Relaxed structures: TaS2

Biaxial strain was applied to TaS2 in the (0001) plane. Positive strain is tensile. The atoms and the rest of the lattice relaxed, so that the only stress is the imposed one.

TaS2 (P63/mmc), relaxed in optB86b-vdW (VASP):
{"group": "P6_3/mmc", "cell": {"a": 3.334, "c": 23.686}, "sites": [["S", "4f", "1/3", "2/3", 0.0654], ["S", "4f", "1/3", "2/3", 0.6841], ["Ta", "2a", 0, 0, 0], ["Ta", "2b", 0, 0, 0.25]]}

TaS2 (P63/mmc), relaxed in optB88-vdW (SIESTA):
{"group": "P6_3/mmc", "cell": {"a": 3.367, "c": 23.773}, "sites": [["S", "4f", "1/3", "2/3", 0.0649], ["S", "4f", "1/3", "2/3", 0.6843], ["Ta", "2a", 0, 0, 0], ["Ta", "2b", 0, 0, 0.25]]}

TaS2 (P63/mmc), -1% biaxial strain in the (0001) plane, relaxed in r2SCAN+D3(BJ) (our DFT code):
{"group": "P6_3/mmc", "cell": {"a": 3.308, "c": 23.848}, "sites": [["S", "4f", "1/3", "2/3", 0.0645], ["S", "4f", "1/3", "2/3", 0.6849], ["Ta", "2a", 0, 0, 0], ["Ta", "2b", 0, 0, 0.25]]}

TaS2 (P63/mmc), -1% biaxial strain in the (0001) plane, relaxed in rVV10 (our DFT code):
{"group": "P6_3/mmc", "cell": {"a": 3.351, "c": 24.005}, "sites": [["S", "4f", "1/3", "2/3", 0.0651], ["S", "4f", "1/3", "2/3", 0.6844], ["Ta", "2a", 0, 0, 0], ["Ta", "2b", 0, 0, 0.25]]}

TaS2 (P63/mmc), -1% biaxial strain in the (0001) plane, relaxed in r2SCAN+D3(BJ)-ATM (our DFT code):
{"group": "P6_3/mmc", "cell": {"a": 3.313, "c": 24.052}, "sites": [["S", "4f", "1/3", "2/3", 0.0639], ["S", "4f", "1/3", "2/3", 0.6855], ["Ta", "2a", 0, 0, 0], ["Ta", "2b", 0, 0, 0.25]]}

TaS2 (P63/mmc), -1% biaxial strain in the (0001) plane, relaxed in HSE06+D3(BJ) (our DFT code):
{"group": "P6_3/mmc", "cell": {"a": 3.259, "c": 22.853}, "sites": [["S", "4f", "1/3", "2/3", 0.0677], ["S", "4f", "1/3", "2/3", 0.682], ["Ta", "2a", 0, 0, 0], ["Ta", "2b", 0, 0, 0.25]]}

TaS2 (P63/mmc), -1% biaxial strain in the (0001) plane, relaxed in optB88-vdW (SIESTA):
{"group": "P6_3/mmc", "cell": {"a": 3.334, "c": 23.884}, "sites": [["S", "4f", "1/3", "2/3", 0.0652], ["S", "4f", "1/3", "2/3", 0.6842], ["Ta", "2a", 0, 0, 0], ["Ta", "2b", 0, 0, 0.25]]}

TaS2 (P63/mmc), -0.5% biaxial strain in the (0001) plane, relaxed in r2SCAN+D3(BJ) (our DFT code):
{"group": "P6_3/mmc", "cell": {"a": 3.325, "c": 23.804}, "sites": [["S", "4f", "1/3", "2/3", 0.0644], ["S", "4f", "1/3", "2/3", 0.685], ["Ta", "2a", 0, 0, 0], ["Ta", "2b", 0, 0, 0.25]]}

TaS2 (P63/mmc), -0.5% biaxial strain in the (0001) plane, relaxed in rVV10 (our DFT code):
{"group": "P6_3/mmc", "cell": {"a": 3.368, "c": 23.946}, "sites": [["S", "4f", "1/3", "2/3", 0.065], ["S", "4f", "1/3", "2/3", 0.6844], ["Ta", "2a", 0, 0, 0], ["Ta", "2b", 0, 0, 0.25]]}

TaS2 (P63/mmc), -0.5% biaxial strain in the (0001) plane, relaxed in r2SCAN+D3(BJ)-ATM (our DFT code):
{"group": "P6_3/mmc", "cell": {"a": 3.33, "c": 24.007}, "sites": [["S", "4f", "1/3", "2/3", 0.0638], ["S", "4f", "1/3", "2/3", 0.6856], ["Ta", "2a", 0, 0, 0], ["Ta", "2b", 0, 0, 0.25]]}

TaS2 (P63/mmc), -0.5% biaxial strain in the (0001) plane, relaxed in HSE06+D3(BJ) (our DFT code):
{"group": "P6_3/mmc", "cell": {"a": 3.276, "c": 22.825}, "sites": [["S", "4f", "1/3", "2/3", 0.0675], ["S", "4f", "1/3", "2/3", 0.6822], ["Ta", "2a", 0, 0, 0], ["Ta", "2b", 0, 0, 0.25]]}

TaS2 (P63/mmc), -0.5% biaxial strain in the (0001) plane, relaxed in optB88-vdW (SIESTA):
{"group": "P6_3/mmc", "cell": {"a": 3.35, "c": 23.832}, "sites": [["S", "4f", "1/3", "2/3", 0.065], ["S", "4f", "1/3", "2/3", 0.6843], ["Ta", "2a", 0, 0, 0], ["Ta", "2b", 0, 0, 0.25]]}

TaS2 (P63/mmc), +0.5% biaxial strain in the (0001) plane, relaxed in rVV10 (our DFT code):
{"group": "P6_3/mmc", "cell": {"a": 3.401, "c": 23.836}, "sites": [["S", "4f", "1/3", "2/3", 0.0647], ["S", "4f", "1/3", "2/3", 0.6846], ["Ta", "2a", 0, 0, 0], ["Ta", "2b", 0, 0, 0.25]]}

TaS2 (P63/mmc), +0.5% biaxial strain in the (0001) plane, relaxed in r2SCAN+D3(BJ)-ATM (our DFT code):
{"group": "P6_3/mmc", "cell": {"a": 3.363, "c": 23.908}, "sites": [["S", "4f", "1/3", "2/3", 0.0635], ["S", "4f", "1/3", "2/3", 0.6858], ["Ta", "2a", 0, 0, 0], ["Ta", "2b", 0, 0, 0.25]]}

TaS2 (P63/mmc), +0.5% biaxial strain in the (0001) plane, relaxed in HSE06+D3(BJ) (our DFT code):
{"group": "P6_3/mmc", "cell": {"a": 3.309, "c": 22.759}, "sites": [["S", "4f", "1/3", "2/3", 0.0671], ["S", "4f", "1/3", "2/3", 0.6825], ["Ta", "2a", 0, 0, 0], ["Ta", "2b", 0, 0, 0.25]]}

TaS2 (P63/mmc), +0.5% biaxial strain in the (0001) plane, relaxed in optB88-vdW (SIESTA):
{"group": "P6_3/mmc", "cell": {"a": 3.384, "c": 23.735}, "sites": [["S", "4f", "1/3", "2/3", 0.0647], ["S", "4f", "1/3", "2/3", 0.6844], ["Ta", "2a", 0, 0, 0], ["Ta", "2b", 0, 0, 0.25]]}

TaS2 (P63/mmc), +1% biaxial strain in the (0001) plane, relaxed in rVV10 (our DFT code):
{"group": "P6_3/mmc", "cell": {"a": 3.418, "c": 23.778}, "sites": [["S", "4f", "1/3", "2/3", 0.0645], ["S", "4f", "1/3", "2/3", 0.6846], ["Ta", "2a", 0, 0, 0], ["Ta", "2b", 0, 0, 0.25]]}

TaS2 (P63/mmc), +1% biaxial strain in the (0001) plane, relaxed in optB86b-vdW (VASP):
{"group": "P6_3/mmc", "cell": {"a": 3.369, "c": 23.587}, "sites": [["S", "4f", "1/3", "2/3", 0.0651], ["S", "4f", "1/3", "2/3", 0.6843], ["Ta", "2a", 0, 0, 0], ["Ta", "2b", 0, 0, 0.25]]}

TaS2 (P63/mmc), +1% biaxial strain in the (0001) plane, relaxed in r2SCAN+D3(BJ)-ATM (our DFT code):
{"group": "P6_3/mmc", "cell": {"a": 3.38, "c": 23.865}, "sites": [["S", "4f", "1/3", "2/3", 0.0633], ["S", "4f", "1/3", "2/3", 0.6858], ["Ta", "2a", 0, 0, 0], ["Ta", "2b", 0, 0, 0.25]]}

TaS2 (P63/mmc), +1% biaxial strain in the (0001) plane, relaxed in HSE06+D3(BJ) (our DFT code):
{"group": "P6_3/mmc", "cell": {"a": 3.325, "c": 22.734}, "sites": [["S", "4f", "1/3", "2/3", 0.0669], ["S", "4f", "1/3", "2/3", 0.6826], ["Ta", "2a", 0, 0, 0], ["Ta", "2b", 0, 0, 0.25]]}

TaS2 (P63/mmc), +1% biaxial strain in the (0001) plane, relaxed in optB88-vdW (SIESTA):
{"group": "P6_3/mmc", "cell": {"a": 3.401, "c": 23.674}, "sites": [["S", "4f", "1/3", "2/3", 0.0646], ["S", "4f", "1/3", "2/3", 0.6845], ["Ta", "2a", 0, 0, 0], ["Ta", "2b", 0, 0, 0.25]]}

TaS2 (P63/mmc), +1% biaxial strain in the (0001) plane, other dimensions held, relaxed in r2SCAN+D3(BJ) (our DFT code):
{"group": "P6_3/mmc", "cell": {"a": 3.375, "c": 23.754}, "sites": [["S", "4f", "1/3", "2/3", 0.0636], ["S", "4f", "1/3", "2/3", 0.6855], ["Ta", "2a", 0, 0, 0], ["Ta", "2b", 0, 0, 0.25]]}

TaS2 (P63/mmc), +1% biaxial strain in the (0001) plane, other dimensions held, relaxed in rVV10 (our DFT code):
{"group": "P6_3/mmc", "cell": {"a": 3.418, "c": 23.891}, "sites": [["S", "4f", "1/3", "2/3", 0.0642], ["S", "4f", "1/3", "2/3", 0.6849], ["Ta", "2a", 0, 0, 0], ["Ta", "2b", 0, 0, 0.25]]}

TaS2 (P63/mmc), +1% biaxial strain in the (0001) plane, other dimensions held, relaxed in r2SCAN+D3(BJ)-ATM (our DFT code):
{"group": "P6_3/mmc", "cell": {"a": 3.38, "c": 23.963}, "sites": [["S", "4f", "1/3", "2/3", 0.063], ["S", "4f", "1/3", "2/3", 0.6861], ["Ta", "2a", 0, 0, 0], ["Ta", "2b", 0, 0, 0.25]]}

TaS2 (P63/mmc), +1% biaxial strain in the (0001) plane, other dimensions held, relaxed in HSE06+D3(BJ) (our DFT code):
{"group": "P6_3/mmc", "cell": {"a": 3.325, "c": 22.797}, "sites": [["S", "4f", "1/3", "2/3", 0.0668], ["S", "4f", "1/3", "2/3", 0.6828], ["Ta", "2a", 0, 0, 0], ["Ta", "2b", 0, 0, 0.25]]}

TaS2 (P63/mmc), +1% biaxial strain in the (0001) plane, other dimensions held, relaxed in optB88-vdW (SIESTA):
{"group": "P6_3/mmc", "cell": {"a": 3.401, "c": 23.787}, "sites": [["S", "4f", "1/3", "2/3", 0.0643], ["S", "4f", "1/3", "2/3", 0.6848], ["Ta", "2a", 0, 0, 0], ["Ta", "2b", 0, 0, 0.25]]}
